Relaxed structures: R-3m CdCl2(0001) on P-3c1 Mg4Nb2O9(0001)

7 cells of CdCl2(0001) on 4 of Mg4Nb2O9(0001), with [5-4-10] along [11-20]; the film is strained by +1.1% and +1.1% in the plane and −0.9% along its normal. The learned potential PET-MAD placed the film on the substrate, for up to three pairs of terminations. DFT then relaxed up to 6 Å on each side of the interface, with the rest of the substrate held and the rest of the film rigid, and the same atoms of each slab alone.

The interface (28 Cd, 56 Cl, 48 Mg, 24 Nb and 108 O atoms), relaxed in r2SCAN+rVV10:
264
Lattice="10.2757 0 0 -5.1378 8.899 0 0 0 56" pbc="T T F"
Mg -0.002 2.964 6.956
Mg 5.136 2.964 6.956
Mg -2.571 7.414 6.956
Mg 2.567 7.414 6.956
O 1.679 0.129 7.304
O 6.816 0.129 7.304
O 4.184 1.386 7.301
O 9.321 1.386 7.301
O 1.841 2.925 7.305
O 6.979 2.925 7.305
O -0.89 4.578 7.304
O 4.247 4.578 7.304
O 1.615 5.835 7.301
O 6.753 5.835 7.301
O -0.728 7.375 7.305
O 4.41 7.375 7.305
Nb 2.567 4.447 8.119
Nb 7.705 4.447 8.119
Nb -0.002 8.896 8.119
Nb 5.136 8.896 8.119
Mg 2.568 1.481 8.69
Mg 7.705 1.481 8.69
Mg -0.001 5.93 8.69
Mg 5.137 5.93 8.69
O 0.744 1.305 9.617
O 5.882 1.305 9.617
O -1.814 3.15 9.62
O 3.324 3.15 9.62
O 1.064 4.442 9.618
O 6.201 4.442 9.618
O -1.825 5.754 9.617
O 3.313 5.754 9.617
O -4.383 7.6 9.62
O 0.755 7.6 9.62
O -1.505 8.891 9.618
O 3.633 8.891 9.618
Mg -0.001 2.966 10.484
Mg 5.137 2.966 10.484
Mg -2.57 7.416 10.484
Mg 2.568 7.416 10.484
Nb 0 0 11.127
Nb 5.138 0 11.127
Nb -2.569 4.449 11.127
Nb 2.569 4.449 11.127
O -0.747 1.55 11.939
O 4.391 1.55 11.939
O 1.6 3.028 11.939
O 6.738 3.028 11.939
O -0.853 4.321 11.939
O 4.285 4.321 11.939
O -3.316 5.999 11.939
O 1.822 5.999 11.939
O -0.969 7.477 11.939
O 4.169 7.477 11.939
O -3.422 8.771 11.939
O 1.716 8.771 11.939
Mg 2.569 1.483 12.887
Mg 7.707 1.483 12.887
Mg 0 5.933 12.887
Mg 5.138 5.933 12.887
Mg 0 2.966 13.343
Mg 5.138 2.966 13.343
Mg -2.569 7.416 13.343
Mg 2.569 7.416 13.343
O 3.422 0.128 14.292
O 8.56 0.128 14.292
O 0.969 1.422 14.292
O 6.107 1.422 14.292
O 3.316 2.9 14.292
O 8.454 2.9 14.292
O 0.853 4.578 14.292
O 5.991 4.578 14.292
O -1.6 5.871 14.292
O 3.538 5.871 14.292
O 0.747 7.349 14.292
O 5.885 7.349 14.292
Nb 0 0 15.092
Nb 5.138 0 15.092
Nb -2.569 4.449 15.092
Nb 2.569 4.449 15.092
Mg 2.569 1.483 15.783
Mg 7.707 1.483 15.783
Mg 0 5.933 15.783
Mg 5.138 5.933 15.783
O 1.491 0 16.6
O 6.629 0 16.6
O -0.746 1.291 16.6
O 4.392 1.291 16.6
O 1.823 3.158 16.6
O 6.961 3.158 16.6
O -1.078 4.449 16.6
O 4.06 4.449 16.6
O -3.314 5.741 16.6
O 1.823 5.741 16.6
O -0.746 7.608 16.6
O 4.392 7.608 16.6
Mg 0 2.966 17.417
Mg 5.138 2.966 17.417
Mg -2.569 7.416 17.417
Mg 2.569 7.416 17.417
Nb 0 0 18.109
Nb 5.138 0 18.109
Nb -2.569 4.449 18.109
Nb 2.569 4.449 18.109
O 0.747 1.55 18.908
O 5.885 1.55 18.908
O -1.6 3.028 18.908
O 3.538 3.028 18.908
O 0.853 4.321 18.908
O 5.991 4.321 18.908
O -1.822 5.999 18.908
O 3.316 5.999 18.908
O -4.169 7.477 18.908
O 0.969 7.477 18.908
O -1.716 8.771 18.908
O 3.422 8.771 18.908
Mg 2.569 1.483 19.857
Mg 7.707 1.483 19.857
Mg 0 5.933 19.857
Mg 5.138 5.933 19.857
Mg 0 2.966 20.313
Mg 5.138 2.966 20.313
Mg -2.569 7.416 20.313
Mg 2.569 7.416 20.313
O 1.716 0.128 21.262
O 6.853 0.128 21.262
O 4.169 1.422 21.262
O 9.307 1.422 21.262
O 1.822 2.9 21.262
O 6.96 2.9 21.262
O -0.853 4.578 21.262
O 4.285 4.578 21.262
O 1.6 5.871 21.262
O 6.738 5.871 21.262
O -0.747 7.349 21.262
O 4.391 7.349 21.262
Nb 0 0 22.076
Nb 5.123 0.019 22.089
Nb 7.698 4.427 22.089
Nb 2.593 4.453 22.089
Mg 0 5.933 22.557
Mg 2.546 1.48 22.729
Mg 7.72 1.466 22.729
Mg 5.146 5.954 22.729
O 3.642 0.011 23.568
O 0.737 1.309 23.581
O 5.902 1.274 23.56
O 8.445 3.149 23.567
O 3.289 3.15 23.56
O 6.221 4.474 23.559
O 3.325 5.74 23.567
O -4.374 7.606 23.58
O 3.635 8.884 23.58
O 0.988 4.536 23.661
O -1.705 5.775 23.66
O 0.715 7.487 23.66
Mg 5.137 2.966 24.506
Mg -0.016 2.951 24.552
Mg -2.577 7.437 24.551
Mg 2.59 7.411 24.55
Nb -0.001 0.001 25.084
Nb 5.146 0.013 25.111
Nb 2.574 4.435 25.11
Nb 7.69 4.452 25.109
Mg -0.001 5.933 25.191
O -0.733 1.513 25.909
O 4.402 1.54 25.868
O 1.64 3.021 25.896
O 6.74 3.043 25.865
O -0.906 4.343 25.875
O 4.271 4.316 25.865
O 1.829 5.945 25.875
O -3.345 5.968 25.893
O -0.926 7.511 25.875
O 4.192 7.51 25.907
O -3.464 8.776 25.909
O 1.701 8.81 25.894
Mg 2.586 1.462 26.353
Mg 7.714 1.51 26.354
Mg 5.108 5.928 26.353
Cl 3.507 1.297 28.872
Cl 7.337 2.425 28.873
Cl 0.688 3.789 28.873
Cl 4.447 5.179 28.871
Cl -2.268 6.37 28.881
Cl 1.444 7.642 28.878
Cl 10.231 0 28.985
Cd 5.095 2.968 30.205
Cd -1.478 4.266 30.215
Cd 2.117 5.523 30.206
Cd -0.77 8.008 30.217
Cd 8.03 0.35 30.407
Cd 1.358 1.733 30.399
Cd 5.891 6.82 30.41
Cl 5.755 0.863 31.656
Cl 2.939 3.447 31.651
Cl 6.586 4.593 31.656
Cl -0.042 5.931 31.705
Cl -0.84 2.153 31.751
Cl 3.625 7.131 31.751
Cl -2.918 8.517 31.751
Cl 8.028 0.424 34.625
Cl 1.422 1.695 34.625
Cl 5.092 2.966 34.625
Cl -1.514 4.238 34.625
Cl 2.156 5.509 34.625
Cl 5.826 6.78 34.625
Cl -0.78 8.052 34.625
Cd 5.826 0.848 36.043
Cd -0.78 2.12 36.043
Cd 2.89 3.391 36.043
Cd 6.56 4.662 36.043
Cd -0.046 5.933 36.043
Cd 3.624 7.205 36.043
Cd -2.982 8.476 36.043
Cl 10.23 0.002 37.461
Cl 3.624 1.273 37.461
Cl 7.294 2.544 37.461
Cl 0.688 3.816 37.461
Cl 4.358 5.087 37.461
Cl -2.248 6.358 37.461
Cl 1.422 7.63 37.461
Cl 5.826 0.848 40.364
Cl -0.78 2.119 40.364
Cl 2.89 3.39 40.364
Cl 6.56 4.661 40.364
Cl -0.046 5.933 40.364
Cl 3.624 7.204 40.364
Cl -2.982 8.475 40.364
Cd 10.23 0.001 41.781
Cd 3.624 1.272 41.781
Cd 7.294 2.543 41.781
Cd 0.688 3.815 41.781
Cd 4.358 5.086 41.781
Cd -2.248 6.357 41.781
Cd 1.422 7.629 41.781
Cl 8.028 0.425 43.199
Cl 1.422 1.697 43.199
Cl 5.092 2.968 43.199
Cl -1.514 4.239 43.199
Cl 2.156 5.511 43.199
Cl 5.826 6.782 43.199
Cl -0.78 8.053 43.199
Cl 3.619 1.268 46.159
Cl 7.289 2.54 46.159
Cl 0.683 3.811 46.159
Cl 4.353 5.082 46.159
Cl -2.253 6.354 46.159
Cl 1.417 7.625 46.159
Cl 5.087 8.896 46.159
Cd 8.024 0.422 47.572
Cd 1.418 1.693 47.572
Cd 5.088 2.964 47.572
Cd -1.518 4.236 47.572
Cd 2.152 5.507 47.572
Cd 5.822 6.778 47.572
Cd -0.784 8.05 47.572
Cl 5.821 0.846 48.991
Cl -0.785 2.117 48.991
Cl 2.885 3.389 48.991
Cl 6.555 4.66 48.991
Cl -0.051 5.931 48.991
Cl 3.619 7.202 48.991
Cl -2.987 8.474 48.991

The strained slab of R-3m CdCl2(0001) alone (28 Cd and 56 Cl atoms), relaxed in r2SCAN+rVV10:
84
Lattice="10.2757 0 0 -5.1378 8.899 0 0 0 33.6" pbc="T T F"
Cl 3.609 1.267 6.725
Cl 7.279 2.538 6.725
Cl 0.673 3.809 6.725
Cl 4.343 5.08 6.725
Cl -2.263 6.352 6.725
Cl 1.407 7.623 6.725
Cl 5.077 8.894 6.725
Cd 8.015 0.42 8.145
Cd 1.409 1.691 8.145
Cd 5.079 2.962 8.145
Cd -1.527 4.234 8.145
Cd 2.143 5.505 8.145
Cd 5.813 6.776 8.145
Cd -0.793 8.048 8.145
Cl 5.814 0.844 9.559
Cl -0.792 2.115 9.559
Cl 2.878 3.386 9.559
Cl 6.548 4.657 9.559
Cl -0.058 5.929 9.559
Cl 3.612 7.2 9.559
Cl -2.994 8.471 9.559
Cl 8.016 0.421 12.509
Cl 1.411 1.692 12.509
Cl 5.08 2.964 12.509
Cl -1.525 4.235 12.509
Cl 2.144 5.506 12.509
Cl 5.814 6.777 12.509
Cl -0.791 8.049 12.509
Cd 5.814 0.846 13.927
Cd -0.792 2.117 13.927
Cd 2.878 3.388 13.927
Cd 6.548 4.66 13.927
Cd -0.058 5.931 13.927
Cd 3.612 7.202 13.927
Cd -2.993 8.473 13.927
Cl 10.218 -0.001 15.344
Cl 3.612 1.27 15.344
Cl 7.282 2.542 15.344
Cl 0.676 3.813 15.344
Cl 4.346 5.084 15.344
Cl -2.26 6.356 15.344
Cl 1.41 7.627 15.344
Cl 5.814 0.845 18.247
Cl -0.791 2.116 18.247
Cl 2.879 3.387 18.247
Cl 6.548 4.659 18.247
Cl -0.057 5.93 18.247
Cl 3.613 7.201 18.247
Cl -2.993 8.473 18.247
Cd 3.612 1.269 19.665
Cd 7.282 2.541 19.665
Cd 0.676 3.812 19.665
Cd 4.346 5.083 19.665
Cd -2.26 6.354 19.665
Cd 1.41 7.626 19.665
Cd 5.08 8.897 19.665
Cl 8.016 0.423 21.083
Cl 1.41 1.694 21.083
Cl 5.08 2.965 21.083
Cl -1.526 4.237 21.083
Cl 2.144 5.508 21.083
Cl 5.814 6.779 21.083
Cl -0.792 8.05 21.083
Cl 3.608 1.266 24.043
Cl 7.277 2.537 24.043
Cl 0.672 3.808 24.043
Cl 4.341 5.08 24.043
Cl -2.264 6.351 24.043
Cl 1.406 7.622 24.043
Cl 5.075 8.893 24.043
Cd 8.012 0.419 25.456
Cd 1.407 1.691 25.456
Cd 5.077 2.962 25.456
Cd -1.529 4.233 25.456
Cd 2.141 5.504 25.456
Cd 5.81 6.776 25.456
Cd -0.795 8.047 25.456
Cl 5.81 0.843 26.875
Cl -0.796 2.115 26.875
Cl 2.874 3.386 26.875
Cl 6.544 4.657 26.875
Cl -0.062 5.928 26.875
Cl 3.608 7.2 26.875
Cl -2.998 8.471 26.875
